Relaxed point defects in Zn2Ga2S5 (P21)

Each is one defect in a periodic cell, named by the atoms that it adds and removes. Nearby atoms may have rearranged, and its site needn't be the most stable one. Unless it was free, the lattice is the bulk crystal's, which may come from another functional.

Zn in place of one S atom (Ga16S39Zn17, charge +4), loosely relaxed in r2SCAN:
72
Lattice="-3.2581 6.1569 -9.3472 -3.2581 -6.1569 -9.3472 -13.0179 0 -0.0024" pbc="T T T"
Ga -16.755 -0.003 -17.753
Ga -10.314 -0.01 -17.734
S -15.741 -0.885 -15.915
S -9.247 -0.834 -15.895
Zn -7.11 0.085 -15.946
Zn -13.584 0.045 -15.808
S -10.316 2.29 -14.171
S -5.913 -0.821 -14.104
Ga -16.728 -0.043 -14.059
Ga -10.422 0.009 -14.115
Ga -12.503 3.052 -14.057
S -16.741 2.241 -14.019
S -12.504 -0.817 -13.936
Zn -15.666 -3.045 -12.272
S -13.524 -3.941 -12.165
S -7.059 -3.601 -12.172
Zn -9.425 -3.144 -12.22
Zn -7.108 -1.023 -12.169
S -9.354 -0.754 -12.203
S -15.646 -0.742 -12.241
S -13.541 2.217 -12.157
Zn -15.633 3.218 -12.211
Zn -9.784 3.281 -12.224
Zn -3.686 -0.043 -10.371
S -3.793 -3.87 -10.329
Ga -12.556 -3.089 -10.302
S -12.581 -0.797 -10.31
Zn -10.418 -0.024 -10.255
S -3.745 2.312 -10.258
Ga -12.574 3.069 -10.284
S -6.005 5.315 -10.274
S -12.563 5.354 -10.314
S -10.364 -3.846 -10.245
Ga -5.938 -3.184 -10.216
S -5.935 -0.82 -10.184
S -10.36 2.318 -10.248
Ga -5.666 3.224 -9.664
S -13.51 -3.874 -8.386
S -7.003 -3.888 -8.378
Zn -15.698 -3.13 -8.419
S -15.696 -0.768 -8.408
S -9.206 -0.772 -8.407
Ga -13.494 -0.029 -8.375
S -7.118 2.237 -8.379
S -15.689 5.383 -8.431
S -9.225 5.43 -8.43
Zn -9.229 -3.141 -8.298
Ga -7.055 -0.045 -8.284
S -13.438 2.263 -8.348
Zn -15.593 3.017 -8.27
Zn -9.314 3.112 -8.284
S -10.416 -3.816 -6.482
S -3.882 -3.775 -6.519
S -12.479 -0.886 -6.537
S -5.973 -0.887 -6.511
Zn -3.823 0.032 -6.484
S -10.403 2.336 -6.457
S -3.878 2.334 -6.505
Zn -10.319 0.04 -6.438
Ga -2.323 -2.929 -5.244
S -13.505 2.27 -4.798
S -7.045 2.257 -4.818
Ga -2.602 2.961 -4.796
Ga -13.533 -0.019 -4.701
Ga -7.106 -0.036 -4.677
Ga -9.197 3.034 -4.69
S -9.235 -0.816 -4.579
S -2.681 -0.834 -4.608
S -12.368 -0.679 -2.897
S -5.891 -0.735 -2.875
Zn -0.504 -0.066 -1.046
Zn -7.112 -0.041 -1.042

Zn in place of one S atom (Ga16S39Zn17, charge -2), loosely relaxed in r2SCAN:
72
Lattice="-3.2581 6.1569 -9.3472 -3.2581 -6.1569 -9.3472 -13.0179 0 -0.0024" pbc="T T T"
Ga -10.232 -0.041 -17.757
Ga -16.784 -0.052 -17.741
S -15.742 -0.907 -15.912
S -9.239 -0.847 -15.867
Zn -7.057 0.047 -15.862
Zn -13.577 0.004 -15.847
S -16.607 2.217 -14.224
S -10.444 2.248 -14.175
Ga -12.552 2.993 -14.051
S -12.491 -0.856 -13.967
S -5.94 -0.806 -13.973
Ga -16.792 -0.022 -14.047
Ga -10.37 -0.017 -14.045
Ga -5.899 2.771 -14.004
Zn -15.73 -3.096 -12.265
S -13.536 -3.946 -12.172
S -7.026 -3.909 -12.156
Zn -9.211 -3.057 -12.231
S -15.687 -0.805 -12.239
S -9.196 -0.745 -12.238
Zn -7.198 2.015 -12.217
Zn -9.292 2.929 -12.248
Zn -15.791 3.04 -12.22
S -13.579 2.214 -12.142
Zn -10.328 -0.028 -10.374
Zn -3.76 -0.024 -10.375
S -10.318 -3.876 -10.287
S -3.832 -3.888 -10.345
Ga -12.498 -3.125 -10.329
Ga -6.002 -3.085 -10.301
S -12.524 -0.836 -10.278
Ga -6.071 2.809 -10.325
Ga -12.573 3.017 -10.264
S -12.55 5.318 -10.284
S -5.997 -0.78 -10.24
S -10.419 2.302 -10.217
S -3.678 2.278 -10.19
S -6.026 5.26 -10.239
S -13.484 -3.916 -8.449
S -6.997 -3.895 -8.416
Zn -15.681 -3.166 -8.429
S -15.693 -0.8 -8.426
S -9.193 -0.787 -8.427
Ga -13.517 -0.055 -8.371
S -15.694 5.341 -8.436
S -9.184 5.371 -8.425
Zn -9.191 -3.154 -8.323
Ga -7.003 -0.001 -8.309
S -13.463 2.231 -8.317
Zn -15.657 2.968 -8.264
Zn -9.147 2.977 -8.322
S -6.971 2.243 -8.162
S -3.794 -3.852 -6.643
S -10.425 -3.851 -6.545
S -12.493 -0.877 -6.526
S -5.982 -0.903 -6.492
Zn -10.332 0.013 -6.483
S -10.365 2.316 -6.473
Zn -3.789 -0.022 -6.419
S -3.848 2.299 -6.438
S -13.554 2.205 -4.77
Ga -13.65 -0.103 -4.66
S -7.055 2.21 -4.719
Ga -9.179 3.006 -4.693
Ga -2.657 3.037 -4.673
S -9.262 -0.855 -4.624
S -2.705 -0.936 -4.629
Ga -7.103 -0.097 -4.642
S -12.446 -0.793 -2.879
S -5.972 -0.849 -2.873
Zn -7.072 -0.107 -1.039
Zn -0.622 -0.128 -1.041

Zn in place of one S atom (Ga16S39Zn17, charge -4), relaxed in r2SCAN:
72
Lattice="-3.2581 6.1569 -9.3472 -3.2581 -6.1569 -9.3472 -13.0179 0 -0.0024" pbc="T T T"
Ga -9.65 -0.087 -17.868
Ga -16.831 -0.072 -17.722
S -15.704 -0.875 -15.916
Zn -13.491 -0.011 -15.926
Zn -7.112 -0.128 -15.738
S -9.216 -1.04 -15.551
S -16.815 2.14 -14.077
S -10.323 2.217 -14.083
Ga -16.755 -0.089 -13.989
Ga -12.451 3 -14.036
Ga -6.05 3.059 -14.049
S -5.862 -0.887 -13.93
S -12.515 -0.83 -13.947
Ga -10.338 -0.085 -13.93
Zn -15.742 3.137 -12.294
S -13.537 -3.942 -12.169
S -7.013 -3.897 -12.183
Zn -15.756 -3.074 -12.21
Zn -9.203 -3.082 -12.21
S -15.626 -0.791 -12.155
S -7.183 1.884 -12.2
S -13.54 2.193 -12.177
Zn -9.189 3.017 -12.219
S -9.283 -0.795 -12.058
Ga -6.052 2.998 -10.616
S -10.35 -3.886 -10.257
S -3.864 -3.915 -10.299
Ga -12.529 -3.141 -10.306
Ga -6.047 -3.08 -10.278
S -12.617 -0.849 -10.276
S -5.982 -0.788 -10.308
Zn -3.754 -0.097 -10.286
Zn -10.447 -0.047 -10.282
S -3.832 2.262 -10.342
Ga -12.546 3.035 -10.321
S -12.525 5.318 -10.253
S -10.369 2.307 -10.24
S -6.946 2.343 -8.562
Ga -7.044 0.044 -8.463
S -13.556 2.217 -8.457
S -15.764 5.37 -8.468
S -13.551 -3.929 -8.437
S -7.033 -3.763 -8.409
S -9.239 -0.729 -8.422
Zn -15.749 3.018 -8.406
S -9.048 5.418 -8.437
Zn -15.788 -3.174 -8.317
Zn -9.186 -3.101 -8.323
S -15.758 -0.797 -8.278
Ga -13.579 -0.101 -8.332
Zn -9.137 3.12 -8.334
S -12.449 -0.848 -6.552
S -6.06 -0.777 -6.612
S -3.873 -4.023 -6.541
S -10.354 -3.848 -6.49
Zn -10.337 0.031 -6.482
S -10.278 2.333 -6.495
S -3.826 2.437 -6.515
Zn -3.967 0.17 -6.004
S -13.432 2.3 -4.778
Ga -7.113 -0.1 -4.708
S -7.057 2.203 -4.709
Ga -9.173 3.043 -4.668
Ga -2.564 2.987 -4.725
S -9.251 -0.859 -4.621
Ga -13.698 -0.141 -4.576
Zn -2.904 -0.821 -4.21
S -6.021 -0.826 -2.869
S -12.159 -0.758 -2.849
S -2.743 -0.966 -1.835
Zn -0.627 -0.188 -1.2
Zn -7.038 -0.131 -0.927

Zn in place of one S atom (Ga16S39Zn17, charge +3, atomic moments summing to 0.5 μB), relaxed in r2SCAN:
72
Lattice="-3.2581 6.1569 -9.3472 -3.2581 -6.1569 -9.3472 -13.0179 0 -0.0024" pbc="T T T"
Ga -10.276 -0.063 -17.767
Ga -16.775 -0.02 -17.746
S -15.742 -0.891 -15.91
S -9.239 -0.861 -15.886
Zn -7.117 0.069 -15.937
Zn -13.577 0.03 -15.805
S -5.906 -0.826 -14.096
Ga -10.403 0 -14.122
S -10.298 2.286 -14.145
Ga -16.724 -0.046 -14.049
S -16.707 2.242 -14.044
Ga -12.485 3.051 -14.04
S -12.493 -0.819 -13.926
S -7.052 -3.583 -12.155
Zn -15.676 -3.065 -12.244
Zn -9.414 -3.147 -12.212
S -15.656 -0.763 -12.231
S -9.346 -0.757 -12.194
Zn -15.639 3.164 -12.159
Zn -9.727 3.25 -12.189
S -13.519 -3.945 -12.149
Zn -7.088 -1 -12.14
S -13.511 2.209 -12.148
Zn -3.681 0.038 -10.381
Ga -6.065 3.038 -10.43
S -3.784 -3.888 -10.303
Ga -12.547 -3.091 -10.286
S -12.574 -0.799 -10.29
S -3.81 2.347 -10.287
Ga -12.572 3.063 -10.263
S -12.549 5.35 -10.298
S -6.041 5.375 -10.331
S -10.355 -3.856 -10.231
Ga -5.929 -3.196 -10.185
S -5.923 -0.829 -10.161
Zn -10.411 -0.019 -10.241
S -10.357 2.316 -10.213
S -13.509 -3.887 -8.379
S -6.992 -3.919 -8.354
Zn -15.701 -3.136 -8.39
S -15.707 -0.771 -8.416
S -9.194 -0.773 -8.402
Ga -13.512 -0.026 -8.363
S -13.512 2.263 -8.361
S -6.991 2.304 -8.432
S -15.705 5.374 -8.425
S -9.206 5.394 -8.403
Zn -9.196 -3.14 -8.29
Ga -7.062 0.054 -8.297
Zn -15.713 3.003 -8.319
Zn -9.184 3.05 -8.258
S -10.386 -3.826 -6.472
S -3.872 -3.786 -6.482
S -12.478 -0.881 -6.532
S -5.994 -0.864 -6.528
Zn -3.827 0.019 -6.483
S -10.381 2.335 -6.46
S -3.89 2.319 -6.475
Zn -10.316 0.038 -6.438
Ga -2.346 -2.961 -5.146
S -13.501 2.246 -4.775
S -7.05 2.244 -4.802
Ga -2.599 2.949 -4.787
Ga -7.107 -0.052 -4.674
Ga -13.529 -0.047 -4.674
Ga -9.199 3.029 -4.678
S -9.24 -0.818 -4.571
S -2.686 -0.837 -4.598
S -12.371 -0.711 -2.874
S -5.897 -0.744 -2.867
Zn -7.086 -0.066 -1.003
Zn -0.565 -0.116 -1.039

Zn in place of one S atom (Ga16S39Zn17, charge +1, atomic moments summing to 0.6 μB), relaxed in r2SCAN:
72
Lattice="-3.2581 6.1569 -9.3472 -3.2581 -6.1569 -9.3472 -13.0179 0 -0.0024" pbc="T T T"
Ga -10.238 -0.147 -17.845
Ga -16.799 -0.032 -17.721
S -15.76 -0.877 -15.877
S -9.215 -0.866 -15.902
Zn -13.575 0.005 -15.817
Zn -7.082 0.101 -15.839
S -10.295 2.271 -14.169
Ga -10.352 -0.026 -14.117
S -16.744 2.276 -14.116
Ga -12.474 3.042 -14.06
Ga -16.764 0.006 -14.013
S -12.461 -0.824 -13.93
S -5.95 -0.778 -13.932
Ga -5.849 3.116 -13.74
S -13.532 -3.95 -12.159
S -7.037 -3.915 -12.159
Zn -15.724 -3.095 -12.172
Zn -9.202 -3.081 -12.209
S -15.649 -0.791 -12.232
S -9.177 -0.699 -12.219
S -13.5 2.219 -12.17
Zn -15.671 3.096 -12.228
Zn -9.746 3.21 -12.202
Zn -6.982 0.331 -11.997
Ga -6.132 2.716 -11.026
Zn -3.69 -0.029 -10.375
S -3.857 2.278 -10.365
S -6.064 5.189 -10.383
S -10.329 -3.847 -10.273
Ga -5.975 -3.223 -10.283
Ga -12.54 -3.124 -10.294
S -12.555 -0.826 -10.281
Zn -10.375 -0.077 -10.307
Ga -12.587 3.059 -10.271
S -12.546 5.347 -10.273
S -3.798 -3.909 -10.204
S -5.933 -0.897 -10.205
S -10.386 2.278 -10.226
S -6.964 2.257 -8.756
S -6.976 -3.986 -8.41
S -13.508 -3.899 -8.385
S -15.706 -0.794 -8.399
S -9.183 -0.797 -8.42
Ga -13.528 -0.031 -8.366
Ga -7.032 0.042 -8.367
S -13.597 2.264 -8.41
Zn -15.826 3.023 -8.366
S -15.737 5.393 -8.408
S -9.198 5.357 -8.414
Zn -9.156 -3.175 -8.317
Zn -9.098 3.006 -8.313
Zn -15.726 -3.163 -8.183
S -5.984 -0.819 -6.554
S -10.366 -3.841 -6.496
S -12.484 -0.835 -6.524
Zn -10.315 0.029 -6.469
Zn -3.801 0.067 -6.477
S -10.294 2.331 -6.489
S -3.883 2.373 -6.451
S -3.798 -3.78 -6.237
Ga -13.583 -0.019 -4.661
Ga -7.083 -0.034 -4.693
S -13.532 2.286 -4.733
S -7.019 2.265 -4.746
Ga -9.169 3.026 -4.66
Ga -2.662 3.004 -4.667
S -9.219 -0.821 -4.602
S -2.708 -0.73 -4.607
S -5.917 -0.785 -2.874
S -12.407 -0.748 -2.879
Zn -0.649 -0.155 -1.061
Zn -7.074 -0.062 -1.002

Zn in place of one S atom (Ga16S39Zn17, charge -1, atomic moments summing to 0.6 μB), relaxed in r2SCAN:
72
Lattice="-3.2581 6.1569 -9.3472 -3.2581 -6.1569 -9.3472 -13.0179 0 -0.0024" pbc="T T T"
Ga -16.77 -0.058 -17.748
Ga -10.248 -0.051 -17.744
S -15.744 -0.902 -15.905
S -9.241 -0.863 -15.867
Zn -7.055 0.021 -15.883
Zn -13.578 0 -15.827
S -16.74 2.222 -14.183
S -10.384 2.239 -14.151
Ga -16.822 -0.035 -14.052
Ga -6.016 2.819 -14.112
S -5.96 -0.824 -13.988
Ga -10.356 -0.043 -14.038
Ga -12.51 3.013 -14.03
S -12.482 -0.853 -13.95
Zn -15.73 -3.091 -12.281
S -13.54 -3.952 -12.17
S -7.031 -3.915 -12.161
Zn -9.19 -3.021 -12.213
S -15.697 -0.795 -12.248
S -9.155 -0.694 -12.22
Zn -7.114 2.039 -12.187
S -13.576 2.212 -12.153
Zn -9.342 3.037 -12.245
Zn -15.799 3.054 -12.228
S -3.834 -3.898 -10.363
Zn -3.772 -0.032 -10.381
S -10.311 -3.868 -10.285
Ga -12.499 -3.132 -10.331
Ga -6.001 -3.097 -10.306
S -12.52 -0.839 -10.295
Zn -10.327 -0.058 -10.35
Ga -12.552 3.017 -10.291
S -12.526 5.314 -10.295
S -6.005 -0.788 -10.231
S -10.369 2.291 -10.233
S -3.766 2.283 -10.217
Ga -6.132 2.829 -10.2
S -6.027 5.237 -10.223
Zn -15.666 -3.168 -8.464
S -15.684 5.339 -8.454
S -13.473 -3.921 -8.441
S -7 -3.91 -8.422
S -15.686 -0.804 -8.439
S -9.188 -0.796 -8.406
Ga -13.506 -0.063 -8.387
S -13.465 2.228 -8.366
S -9.193 5.357 -8.413
Zn -9.195 -3.164 -8.313
Ga -7.001 -0.021 -8.297
Zn -15.667 2.97 -8.309
Zn -9.167 2.975 -8.283
S -6.98 2.235 -8.103
S -3.84 -3.867 -6.709
S -10.393 -3.853 -6.497
S -12.488 -0.888 -6.538
S -5.965 -0.915 -6.488
Zn -10.331 0.012 -6.468
S -3.835 2.294 -6.466
Zn -3.779 -0.019 -6.443
S -10.377 2.315 -6.447
S -13.556 2.195 -4.784
Ga -13.645 -0.113 -4.68
Ga -7.076 -0.083 -4.651
S -7.04 2.223 -4.691
Ga -9.174 3.007 -4.676
Ga -2.659 3.018 -4.685
S -2.717 -0.942 -4.637
S -9.231 -0.843 -4.608
S -12.445 -0.791 -2.893
S -5.915 -0.816 -2.864
Zn -7.059 -0.095 -1.027
Zn -0.613 -0.133 -1.05

Zn in place of one Ga atom (Ga15S40Zn17, charge -1), relaxed in r2SCAN:
72
Lattice="-3.2581 6.1569 -9.3472 -3.2581 -6.1569 -9.3472 -13.0179 0 -0.0024" pbc="T T T"
Ga -10.276 -0.058 -17.737
Ga -16.782 -0.048 -17.747
S -15.759 -0.867 -15.884
S -9.253 -0.873 -15.884
Zn -13.582 0 -15.826
Zn -7.067 0 -15.825
S -16.812 2.22 -14.089
S -10.304 2.223 -14.092
S -12.492 -0.856 -13.963
S -5.982 -0.863 -13.961
Ga -16.864 -0.073 -14.02
Ga -10.356 -0.074 -14.017
Ga -12.444 3.009 -14.016
Ga -5.928 3.014 -14.028
S -13.546 -3.968 -12.172
S -7.034 -3.959 -12.173
Zn -15.721 -3.083 -12.228
Zn -9.21 -3.075 -12.222
S -15.701 -0.78 -12.226
S -9.165 -0.771 -12.237
S -13.545 2.203 -12.165
S -7.034 2.205 -12.164
Zn -15.723 3.075 -12.218
Zn -9.216 3.079 -12.22
Zn -10.368 -0.105 -10.395
S -10.327 -3.884 -10.279
S -3.833 -3.877 -10.273
Ga -12.518 -3.099 -10.326
Ga -6.016 -3.132 -10.321
S -12.525 -0.858 -10.324
S -6.051 -0.842 -10.296
Zn -3.822 -0.115 -10.344
S -10.339 2.281 -10.285
S -3.826 2.27 -10.268
Ga -12.546 3.023 -10.283
Ga -6.005 3.016 -10.31
S -12.537 5.325 -10.297
S -6.033 5.311 -10.284
S -13.516 -3.922 -8.436
S -6.998 -3.923 -8.42
S -15.733 -0.806 -8.429
S -9.213 -0.795 -8.418
Zn -13.5 -0.053 -8.384
Ga -7.024 -0.069 -8.387
S -7.001 2.228 -8.419
S -13.492 2.274 -8.405
S -15.717 5.366 -8.426
S -9.204 5.352 -8.428
Zn -9.202 -3.157 -8.323
Zn -15.716 -3.123 -8.319
Zn -15.663 2.985 -8.318
Zn -9.209 2.976 -8.327
S -10.345 -3.857 -6.472
S -3.843 -3.859 -6.468
S -12.48 -0.913 -6.503
S -5.986 -0.871 -6.534
Zn -3.782 -0.016 -6.508
S -10.349 2.297 -6.47
S -3.843 2.299 -6.48
Zn -10.367 -0.018 -6.45
Ga -13.566 -0.101 -4.704
Ga -7.09 -0.073 -4.679
S -13.55 2.213 -4.74
S -7.045 2.225 -4.741
Ga -9.188 3.002 -4.676
Ga -2.663 2.993 -4.693
S -9.22 -0.855 -4.597
S -2.711 -0.854 -4.609
S -12.436 -0.783 -2.863
S -5.915 -0.774 -2.884
Zn -7.08 -0.088 -1.04
Zn -0.572 -0.084 -1.031

Ga in place of one S atom (Ga17S39Zn16, charge +1), loosely relaxed in r2SCAN:
72
Lattice="-3.2581 6.1569 -9.3472 -3.2581 -6.1569 -9.3472 -13.0179 0 -0.0024" pbc="T T T"
Ga -10.306 -0.057 -17.823
Ga -16.728 -0.025 -17.762
S -9.235 -0.882 -15.989
S -15.746 -0.868 -15.904
Zn -7.074 0.04 -15.85
Zn -13.576 -0.001 -15.831
Ga -10.341 -0.109 -14.089
S -16.9 2.212 -14.103
S -10.298 2.194 -14.108
Ga -12.433 2.984 -14.052
Ga -5.878 -3.029 -14.018
S -12.474 -0.877 -13.985
S -5.994 -0.771 -13.952
Ga -16.844 -0.061 -14.032
Ga -6.072 2.836 -13.768
Zn -9.196 -3.115 -12.257
S -9.171 -0.823 -12.289
Zn -15.758 3.055 -12.287
S -13.54 -3.974 -12.174
S -6.967 -3.967 -12.197
Zn -15.682 -3.031 -12.18
S -15.663 -0.735 -12.219
S -13.572 2.237 -12.191
Zn -9.215 2.988 -12.214
S -7.155 1.903 -11.969
Zn -10.294 -0.111 -10.422
Zn -3.815 -0.092 -10.371
S -6.01 5.254 -10.43
S -10.306 -3.907 -10.309
Ga -12.503 -3.142 -10.335
Ga -5.969 -3.149 -10.306
S -6.01 -0.868 -10.278
S -12.507 -0.848 -10.312
S -10.36 2.26 -10.279
S -3.831 2.274 -10.283
Ga -6.043 2.92 -10.28
Ga -12.536 3.039 -10.338
S -12.514 5.332 -10.336
S -3.779 -3.859 -10.23
S -9.205 5.329 -8.46
S -13.464 -3.895 -8.413
S -6.996 -3.941 -8.443
S -15.682 -0.791 -8.383
S -9.193 -0.809 -8.416
Ga -6.998 -0.079 -8.383
Ga -13.484 -0.038 -8.428
S -13.508 2.256 -8.439
Zn -15.695 3.029 -8.361
S -15.674 5.393 -8.45
Zn -9.205 -3.174 -8.338
S -6.978 2.219 -8.332
Zn -9.199 2.948 -8.326
Zn -15.675 -3.172 -8.215
Zn -3.826 0.198 -6.617
S -10.366 -3.854 -6.493
S -5.888 -0.888 -6.536
S -12.587 -0.81 -6.502
S -10.36 2.285 -6.478
S -3.824 2.434 -6.462
S -3.871 -3.822 -6.388
Zn -10.347 -0.015 -6.45
Ga -13.803 0.245 -4.825
S -7.031 2.185 -4.763
S -13.472 2.475 -4.798
Ga -7.056 -0.101 -4.711
Ga -9.175 2.982 -4.694
S -9.188 -0.875 -4.613
Ga -2.799 -0.914 -3.859
S -12.749 -0.798 -3.022
S -5.796 -0.837 -2.949
Zn -7.025 -0.114 -1.082
Zn -0.504 -0.048 -1.026

Ga in place of one S atom (Ga17S39Zn16, charge +3), relaxed in r2SCAN:
72
Lattice="-3.2581 6.1569 -9.3472 -3.2581 -6.1569 -9.3472 -13.0179 0 -0.0024" pbc="T T T"
Ga -16.76 -0.023 -17.747
Ga -10.305 -0.009 -17.733
S -15.759 -0.892 -15.899
S -9.248 -0.85 -15.9
Zn -7.077 0.019 -15.889
Zn -13.587 0.023 -15.793
S -10.308 2.24 -14.163
Ga -10.395 -0.05 -14.072
Ga -12.48 3.036 -14.055
S -5.999 -0.804 -13.957
Ga -16.813 -0.092 -14.048
S -16.749 2.209 -14.024
S -12.494 -0.848 -13.929
Zn -15.685 -3.054 -12.268
S -13.54 -3.965 -12.167
S -7.056 -3.983 -12.171
Zn -9.226 -3.139 -12.222
S -9.202 -0.764 -12.225
S -15.667 -0.748 -12.241
Ga -7.148 0.734 -12.157
S -13.539 2.206 -12.167
Zn -15.649 3.195 -12.211
Zn -9.66 3.198 -12.23
Zn -3.76 -0.101 -10.371
S -10.34 -3.86 -10.281
S -3.846 -3.842 -10.332
Ga -6.035 -3.157 -10.339
Ga -12.536 -3.119 -10.322
S -12.562 -0.825 -10.308
S -6.023 -0.81 -10.284
Zn -10.38 -0.086 -10.324
S -10.35 2.276 -10.256
S -3.744 2.279 -10.251
Ga -12.559 3.051 -10.302
S -12.54 5.337 -10.302
S -6.023 5.293 -10.283
Ga -5.705 3.175 -9.747
S -13.519 -3.893 -8.411
S -6.994 -3.885 -8.419
Zn -15.722 -3.157 -8.422
S -15.706 -0.787 -8.411
S -9.209 -0.797 -8.412
Ga -13.5 -0.05 -8.385
S -13.44 2.245 -8.372
S -7.084 2.2 -8.361
S -15.697 5.377 -8.435
S -9.215 5.397 -8.418
Zn -9.223 -3.169 -8.315
Ga -7.031 -0.101 -8.328
Zn -15.596 3.015 -8.251
Zn -9.278 3.068 -8.293
S -10.395 -3.837 -6.479
S -3.874 -3.823 -6.512
S -12.494 -0.876 -6.523
S -5.957 -0.903 -6.523
Zn -3.819 0.05 -6.485
S -10.379 2.32 -6.454
S -3.861 2.351 -6.477
Zn -10.318 0.022 -6.446
Ga -2.354 -2.966 -5.197
S -7.028 2.237 -4.767
S -13.564 2.29 -4.781
Ga -7.081 -0.058 -4.683
Ga -13.562 0.001 -4.689
Ga -9.18 3.004 -4.672
Ga -2.696 2.982 -4.658
S -2.696 -0.855 -4.613
S -9.215 -0.834 -4.59
S -5.882 -0.785 -2.878
S -12.402 -0.693 -2.888
Zn -7.08 -0.065 -1.038
Zn -0.541 -0.038 -1.042

Ga in place of one S atom (Ga17S39Zn16, charge +5), loosely relaxed in r2SCAN:
72
Lattice="-3.2581 6.1569 -9.3472 -3.2581 -6.1569 -9.3472 -13.0179 0 -0.0024" pbc="T T T"
Ga -16.753 0.001 -17.75
Ga -10.325 -0.023 -17.731
Zn -7.131 0.11 -15.977
S -15.754 -0.887 -15.902
S -9.239 -0.848 -15.896
Zn -13.582 0.041 -15.789
Ga -10.422 0.035 -14.156
S -10.303 2.304 -14.173
S -5.934 -0.81 -14.077
Ga -16.695 -0.006 -14.05
S -16.734 2.262 -14.021
Ga -12.501 3.056 -14.047
S -12.482 -0.814 -13.912
Zn -15.658 -3.046 -12.278
S -13.52 -3.941 -12.162
S -7.064 -3.491 -12.17
Zn -9.527 -3.204 -12.21
Ga -7.119 -1.13 -12.168
S -9.331 -0.767 -12.203
S -15.633 -0.745 -12.246
S -13.529 2.2 -12.155
Zn -15.602 3.226 -12.217
Zn -9.755 3.287 -12.223
Zn -3.641 -0.021 -10.381
S -3.778 -3.879 -10.331
Ga -12.563 -3.083 -10.295
S -12.57 -0.79 -10.324
S -10.353 2.328 -10.251
S -3.746 2.319 -10.276
Ga -12.577 3.069 -10.286
S -6.018 5.323 -10.279
S -12.58 5.353 -10.317
S -10.375 -3.864 -10.215
Ga -5.904 -3.215 -10.156
S -5.947 -0.818 -10.211
Zn -10.42 0.004 -10.222
Ga -5.672 3.228 -9.688
S -13.504 -3.871 -8.375
S -7.007 -3.894 -8.353
Zn -15.689 -3.139 -8.413
S -15.698 -0.77 -8.417
S -9.211 -0.775 -8.402
Ga -13.49 -0.026 -8.385
S -7.117 2.252 -8.381
S -15.689 5.379 -8.421
S -9.233 5.426 -8.42
Zn -9.235 -3.137 -8.278
Ga -7.084 -0.017 -8.266
S -13.44 2.263 -8.348
Zn -15.595 3.011 -8.287
Zn -9.319 3.112 -8.279
S -10.415 -3.823 -6.466
S -3.892 -3.76 -6.517
S -12.487 -0.895 -6.546
S -5.975 -0.894 -6.533
Zn -3.826 0.026 -6.495
S -10.411 2.338 -6.453
S -3.893 2.335 -6.516
Zn -10.337 0.042 -6.425
Ga -2.323 -2.92 -5.248
Ga -2.565 2.934 -4.859
S -7.046 2.248 -4.843
S -13.483 2.263 -4.809
Ga -7.109 -0.051 -4.686
Ga -13.529 -0.034 -4.704
Ga -9.201 3.033 -4.692
S -9.239 -0.814 -4.575
S -2.685 -0.824 -4.614
S -12.36 -0.672 -2.895
S -5.886 -0.721 -2.878
Zn -7.127 -0.068 -1.038
Zn -0.506 -0.085 -1.042

Ga in place of one S atom (Ga17S39Zn16, charge -1), relaxed in r2SCAN:
72
Lattice="-3.2581 6.1569 -9.3472 -3.2581 -6.1569 -9.3472 -13.0179 0 -0.0024" pbc="T T T"
Ga -16.776 -0.06 -17.742
Ga -10.238 -0.05 -17.739
S -15.745 -0.915 -15.908
S -9.242 -0.86 -15.86
Zn -7.056 0.02 -15.857
Zn -13.58 -0.006 -15.839
S -16.647 2.209 -14.207
S -10.439 2.221 -14.166
Ga -5.853 2.849 -14.095
S -12.505 -0.863 -13.958
S -5.948 -0.816 -13.967
Ga -16.803 -0.051 -14.046
Ga -10.381 -0.055 -14.033
Ga -12.549 2.996 -14.044
Zn -15.723 -3.094 -12.265
S -13.539 -3.961 -12.176
S -7.027 -3.928 -12.159
Zn -9.204 -3.063 -12.232
S -15.678 -0.8 -12.239
S -9.186 -0.748 -12.232
Ga -7.177 2.332 -12.204
Zn -9.413 2.949 -12.228
Zn -15.789 3.058 -12.222
S -13.59 2.202 -12.146
Zn -10.337 -0.07 -10.369
Zn -3.765 -0.062 -10.373
S -10.319 -3.875 -10.289
S -3.832 -3.878 -10.337
Ga -12.507 -3.141 -10.329
Ga -6.007 -3.099 -10.307
S -12.531 -0.85 -10.293
S -6 -0.793 -10.253
Ga -12.581 3.019 -10.279
S -12.544 5.313 -10.292
S -10.426 2.273 -10.207
S -3.712 2.263 -10.197
Ga -5.993 2.873 -10.229
S -6 5.264 -10.228
S -13.485 -3.926 -8.439
S -6.993 -3.909 -8.416
Zn -15.677 -3.167 -8.425
S -15.693 -0.801 -8.421
S -9.188 -0.801 -8.425
Ga -13.511 -0.068 -8.383
S -15.692 5.342 -8.438
S -9.184 5.361 -8.424
Zn -9.192 -3.166 -8.32
Ga -6.999 -0.03 -8.325
S -13.48 2.222 -8.348
Zn -15.667 2.974 -8.263
Zn -9.146 2.981 -8.319
S -6.956 2.231 -8.198
S -3.792 -3.866 -6.625
S -10.416 -3.86 -6.528
S -12.49 -0.881 -6.531
S -5.982 -0.905 -6.497
Zn -10.327 0.006 -6.486
S -10.352 2.306 -6.479
Zn -3.797 -0.015 -6.435
S -3.854 2.299 -6.442
S -13.553 2.22 -4.776
Ga -13.627 -0.081 -4.674
S -7.053 2.207 -4.722
Ga -9.181 3 -4.69
Ga -2.664 3.026 -4.671
S -9.259 -0.858 -4.621
S -2.694 -0.918 -4.637
Ga -7.105 -0.097 -4.649
S -5.976 -0.855 -2.869
S -12.44 -0.788 -2.887
Zn -7.073 -0.098 -1.032
Zn -0.589 -0.104 -1.043
